Relaxed point defects in B4AsP3 (P63mc)

Each is one defect in a periodic cell, named by the atoms that it adds and removes. Nearby atoms may have rearranged, and its site needn't be the most stable one. Unless it was free, the lattice is the bulk crystal's, which may come from another functional.

B in place of one P atom (As24B97P71, charge -2), relaxed in r2SCAN+rVV10:
192
Lattice="12.9152 0 -5.3575 -6.4576 11.1848 -5.3575 6.4576 11.1848 5.3575" pbc="T T T"
P 6.466 9.343 -8.709
P 4.868 12.109 -8.706
P 8.107 12.116 -8.705
B 9.687 7.416 -8.018
B 1.564 10.282 -8.007
B 4.896 10.279 -8.012
B 8.031 10.285 -8.02
B 6.48 12.981 -8.017
B 8.14 15.861 -8.018
P 11.317 10.289 -6.068
As 9.707 13.036 -6.074
P 8.086 4.669 -6.03
P 11.287 4.671 -6.03
P 3.227 7.439 -6.029
P 9.688 7.447 -6.036
As 6.458 7.457 -6.035
P -1.601 10.297 -6.001
P 1.592 10.266 -6.026
P 4.858 10.262 -6.031
P 8.061 10.267 -6.038
P -0.032 13.013 -6.001
As 3.221 13.044 -6.027
P 6.467 13.026 -6.034
P 8.094 15.845 -6.035
P 11.284 15.847 -6.038
P 4.826 15.852 -6.03
P 9.687 18.621 -6.032
B 3.225 9.323 -5.428
B 9.697 9.332 -5.437
B 6.46 14.91 -5.432
B 11.354 0.904 -5.33
B 9.687 3.787 -5.331
B 1.662 6.496 -5.331
B 4.794 6.495 -5.333
B 8.126 6.498 -5.333
B 11.252 6.5 -5.336
B -0.006 9.387 -5.325
B 6.462 9.382 -5.335
B 12.903 9.39 -5.339
B -4.882 12.091 -5.327
B 1.556 12.09 -5.326
B 4.896 12.09 -5.334
B 8.038 12.093 -5.338
B 11.349 12.088 -5.316
B 3.227 14.969 -5.332
B 9.69 14.955 -5.338
B 4.794 17.68 -5.331
B 8.123 17.674 -5.334
B 11.253 17.675 -5.336
B 12.919 20.565 -5.332
B -1.561 12.085 -5.182
As 12.925 3.723 -3.352
P -1.629 6.525 -3.35
P 4.828 6.515 -3.352
P 8.09 6.515 -3.351
P 11.288 6.516 -3.354
P 14.549 6.507 -3.352
As 3.222 9.325 -3.353
P 6.459 9.341 -3.354
As 9.69 9.324 -3.362
P 12.911 9.342 -3.357
B -1.595 12.106 -3.353
P 4.854 12.109 -3.352
P 8.062 12.111 -3.357
P 11.317 12.108 -3.35
P 14.51 12.11 -3.357
P 3.22 14.928 -3.35
As 6.457 14.911 -3.356
P 9.688 14.927 -3.357
As 12.917 14.909 -3.361
P 8.088 17.699 -3.351
P 11.288 17.699 -3.354
P 14.551 17.704 -3.352
As 9.687 20.507 -3.353
P 8.054 0.927 -3.345
P 3.229 3.742 -3.345
As 6.457 3.723 -3.347
P 9.687 3.745 -3.349
P 1.625 6.52 -3.349
As -3.193 9.357 -3.345
P -0.031 9.376 -3.346
P 1.553 12.117 -3.346
P -3.211 14.886 -3.347
As -0.014 14.863 -3.345
P 1.629 17.693 -3.349
P 4.827 17.701 -3.349
P 6.454 20.527 -3.345
B -0.001 7.479 -2.755
B 12.919 7.457 -2.751
B -3.094 12.972 -2.802
B 3.211 13.04 -2.756
B 12.917 18.643 -2.753
B 9.69 1.862 -2.745
B -1.665 4.694 -2.655
B 1.665 4.691 -2.65
B 11.255 4.688 -2.655
B 3.23 7.401 -2.655
B 9.689 7.402 -2.654
B 16.147 7.397 -2.656
B 6.459 7.458 -2.75
B 1.557 10.287 -2.66
B 4.891 10.28 -2.656
B 8.024 10.283 -2.656
B 14.477 10.283 -2.655
B -1.561 10.431 -2.702
B -0.127 12.912 -2.703
B 6.459 12.988 -2.655
B 9.689 13.048 -2.744
B -1.663 15.866 -2.662
B 1.648 15.863 -2.66
B 4.789 15.872 -2.655
B 8.123 15.87 -2.654
B 11.252 15.872 -2.655
B 14.577 15.875 -2.655
B 3.227 18.584 -2.65
B 6.458 18.642 -2.745
B 9.688 18.583 -2.654
B 6.456 1.805 -2.632
B 4.793 4.69 -2.65
B 8.121 4.688 -2.649
B 11.35 10.283 -2.649
B 12.914 12.99 -2.649
B 4.893 21.469 -2.632
P 0.009 1.842 -0.668
P 1.636 4.664 -0.669
P 4.827 4.661 -0.668
P 8.078 4.662 -0.667
P 3.228 7.437 -0.673
P 9.685 7.438 -0.671
As -0.001 7.466 -0.68
As 6.457 7.454 -0.675
As 12.915 7.456 -0.676
P 1.592 10.265 -0.679
P 4.856 10.261 -0.674
P 8.057 10.263 -0.674
P 11.314 10.262 -0.67
P 14.511 10.263 -0.673
P 17.775 10.262 -0.672
P -0.023 13.015 -0.71
As 3.218 13.046 -0.681
P 6.456 13.029 -0.673
As 9.687 13.048 -0.672
P 12.913 13.03 -0.67
As 16.144 13.048 -0.674
P 1.621 15.849 -0.679
P 4.825 15.856 -0.673
P 8.087 15.854 -0.672
P 11.284 15.852 -0.673
As 0.001 18.641 -0.676
P 3.228 18.631 -0.668
As 6.456 18.652 -0.669
P 1.605 21.45 -0.667
As 3.263 1.844 -0.647
B 0.001 3.727 -0.07
B 6.453 3.718 -0.061
B 3.223 9.322 -0.074
B 9.686 9.32 -0.065
B 16.143 9.32 -0.071
B -0.004 14.896 -0.079
B 6.455 14.913 -0.07
B 12.915 14.912 -0.065
B 3.235 20.511 -0.061
B 3.23 3.777 0.03
B 1.661 6.495 0.024
B 4.793 6.492 0.025
B 8.122 6.491 0.027
B 6.458 9.379 0.025
B 12.914 9.379 0.03
B 1.549 12.092 0.018
B 4.889 12.089 0.024
B 8.023 12.088 0.03
B 11.351 12.087 0.035
B 14.479 12.089 0.031
B 3.225 14.97 0.022
B 9.686 14.97 0.03
B 1.666 17.676 0.024
B 4.793 17.683 0.025
P 4.83 6.507 2.006
As 3.228 9.32 2.001
P 6.459 9.339 2.007
As 9.692 9.323 2.011
P 4.859 12.109 2.007
P 8.062 12.11 2.012
P 11.316 12.108 2.016
P 3.228 14.934 2.004
As 6.459 14.914 2.006
B 6.457 7.455 2.606
B 3.227 13.05 2.608
B 9.688 13.049 2.627
B 4.892 10.281 2.704
B 8.022 10.282 2.708
B 6.459 12.991 2.708

B in place of one As atom (As23B97P72, charge -2), relaxed in r2SCAN+rVV10:
192
Lattice="12.9152 0 -5.3575 -6.4576 11.1848 -5.3575 6.4576 11.1848 5.3575" pbc="T T T"
P 6.458 9.354 -8.707
P 4.896 12.163 -8.705
P 8.022 12.165 -8.705
B 6.458 13.21 -8.088
B 9.687 7.405 -8.007
B 1.565 10.284 -8.014
B 4.901 10.315 -8.018
B 8.013 10.318 -8.017
P 6.457 13.067 -6.078
P 4.859 15.836 -6.078
P 8.055 15.835 -6.078
P 8.095 4.665 -6.025
P 11.319 4.651 -5.986
P 3.229 7.44 -6.029
P 9.693 7.436 -6.025
As 6.461 7.459 -6.032
P -1.601 10.262 -6.03
P 1.599 10.264 -6.032
P 4.862 10.275 -6.036
P 8.053 10.275 -6.035
P 11.314 10.261 -6.031
P 0 13.032 -6.031
As 3.233 13.052 -6.043
As 9.682 13.051 -6.043
P 11.27 15.852 -6.036
P 9.676 18.615 -6.035
B 3.233 9.325 -5.43
B 9.681 9.322 -5.43
B 6.457 14.913 -5.407
B 11.356 0.909 -5.325
B 9.695 3.787 -5.325
B 1.665 6.494 -5.325
B 4.796 6.498 -5.331
B 8.125 6.495 -5.331
B 11.254 6.489 -5.325
B 0 9.378 -5.333
B 6.457 9.384 -5.335
B 12.914 9.376 -5.333
B -4.898 12.097 -5.325
B -1.566 12.09 -5.333
B 1.569 12.092 -5.336
B 4.906 12.103 -5.345
B 8.009 12.104 -5.345
B 11.347 12.089 -5.335
B 3.249 14.976 -5.345
B 9.666 14.975 -5.345
B 4.801 17.661 -5.345
B 8.116 17.66 -5.345
B 11.247 17.679 -5.335
B 12.914 20.567 -5.331
B 12.914 3.728 -5.206
P 8.064 0.927 -3.352
As 6.474 3.731 -3.35
P 8.101 6.508 -3.35
As -3.238 9.333 -3.35
P 0 9.339 -3.351
As 3.232 9.32 -3.354
P 6.46 9.338 -3.353
As 9.692 9.307 -3.355
P 12.915 9.333 -3.352
P -1.604 12.112 -3.352
P 1.601 12.111 -3.354
P 4.865 12.112 -3.359
P 8.054 12.111 -3.36
P 11.315 12.108 -3.354
P 14.517 12.108 -3.351
As -0.014 14.916 -3.355
P 3.233 14.934 -3.359
As 6.458 14.913 -3.35
P 9.68 14.934 -3.359
As 12.915 14.915 -3.354
P 1.629 17.699 -3.353
P 4.831 17.694 -3.359
P 8.089 17.696 -3.359
P 11.287 17.704 -3.353
P 6.459 20.522 -3.354
As 9.696 20.518 -3.354
P 3.226 3.749 -3.34
B 12.914 3.728 -3.344
P 9.753 3.75 -3.347
P -1.628 6.513 -3.341
P 1.63 6.51 -3.341
P 4.832 6.515 -3.349
P 11.316 6.458 -3.348
P 14.517 6.457 -3.347
P -3.294 14.936 -3.348
P 14.547 17.703 -3.349
B 9.694 1.868 -2.761
B 12.916 7.449 -2.761
B -3.234 13.054 -2.76
B 3.233 13.052 -2.753
B 9.684 13.051 -2.753
B 6.46 18.638 -2.753
B 6.461 1.806 -2.656
B 11.44 4.58 -2.73
B 14.391 4.58 -2.73
B 8.157 4.679 -2.659
B 9.713 7.374 -2.66
B 16.119 7.374 -2.659
B 0.002 7.458 -2.744
B 6.466 7.453 -2.75
B -1.565 10.284 -2.655
B 1.565 10.284 -2.654
B 4.895 10.284 -2.654
B 8.026 10.281 -2.656
B 11.351 10.28 -2.657
B 14.477 10.281 -2.655
B -0.001 12.991 -2.657
B 12.915 12.991 -2.654
B -1.698 15.866 -2.66
B 1.661 15.871 -2.656
B 11.247 15.876 -2.654
B 3.231 18.58 -2.654
B 9.686 18.588 -2.656
B 12.916 18.65 -2.75
B 4.894 21.465 -2.654
B -1.659 4.688 -2.623
B 1.66 4.685 -2.623
B 4.799 4.687 -2.649
B 3.231 7.397 -2.649
B 6.459 12.993 -2.646
B 4.794 15.873 -2.646
B 8.12 15.874 -2.646
B 14.58 15.875 -2.649
As 3.223 1.869 -0.67
P 4.822 4.665 -0.668
P 8.099 4.665 -0.678
As 0 7.45 -0.67
P 3.222 7.432 -0.667
P 9.695 7.427 -0.679
As 6.459 7.452 -0.674
As 12.915 7.451 -0.686
P 1.598 10.261 -0.672
P 4.857 10.262 -0.67
P 8.057 10.262 -0.672
P 11.316 10.26 -0.675
P 14.514 10.262 -0.674
P 17.771 10.269 -0.668
P -0.002 13.031 -0.675
P 6.457 13.032 -0.668
P 12.916 13.031 -0.672
As 3.231 13.051 -0.675
As 9.683 13.052 -0.675
As 16.15 13.052 -0.67
P 1.627 15.853 -0.672
P 4.827 15.854 -0.668
P 8.085 15.854 -0.668
P 11.284 15.854 -0.67
As -0.004 18.644 -0.674
P 3.229 18.623 -0.67
As 6.458 18.638 -0.675
P 1.596 21.457 -0.667
P -0.001 1.886 -0.629
P 1.594 4.648 -0.629
B 6.461 3.731 -0.073
B 3.228 9.317 -0.068
B 9.687 9.314 -0.073
B 16.143 9.316 -0.072
B -0.008 14.915 -0.073
B 6.457 14.913 -0.058
B 12.918 14.914 -0.068
B 3.225 20.507 -0.068
B 3.221 3.789 0.032
B 1.661 6.486 0.033
B 4.793 6.494 0.026
B 8.127 6.492 0.023
B 6.458 9.377 0.026
B 12.915 9.374 0.022
B 1.566 12.09 0.024
B 4.895 12.088 0.033
B 8.022 12.089 0.033
B 11.35 12.088 0.024
B 14.483 12.089 0.024
B 3.229 14.972 0.033
B 9.685 14.973 0.034
B 1.662 17.681 0.026
B 4.794 17.679 0.033
P 4.817 6.51 2.007
As 3.223 9.306 2.007
P 6.456 9.339 2.009
As 9.686 9.32 2.003
P 4.863 12.11 2.017
P 8.054 12.113 2.016
P 11.317 12.109 2.007
P 3.235 14.934 2.016
As 6.458 14.914 2.018
B 6.452 7.453 2.608
B 3.229 13.049 2.614
B 9.689 13.049 2.614
B 4.887 10.278 2.708
B 8.021 10.283 2.709
B 6.458 12.997 2.735
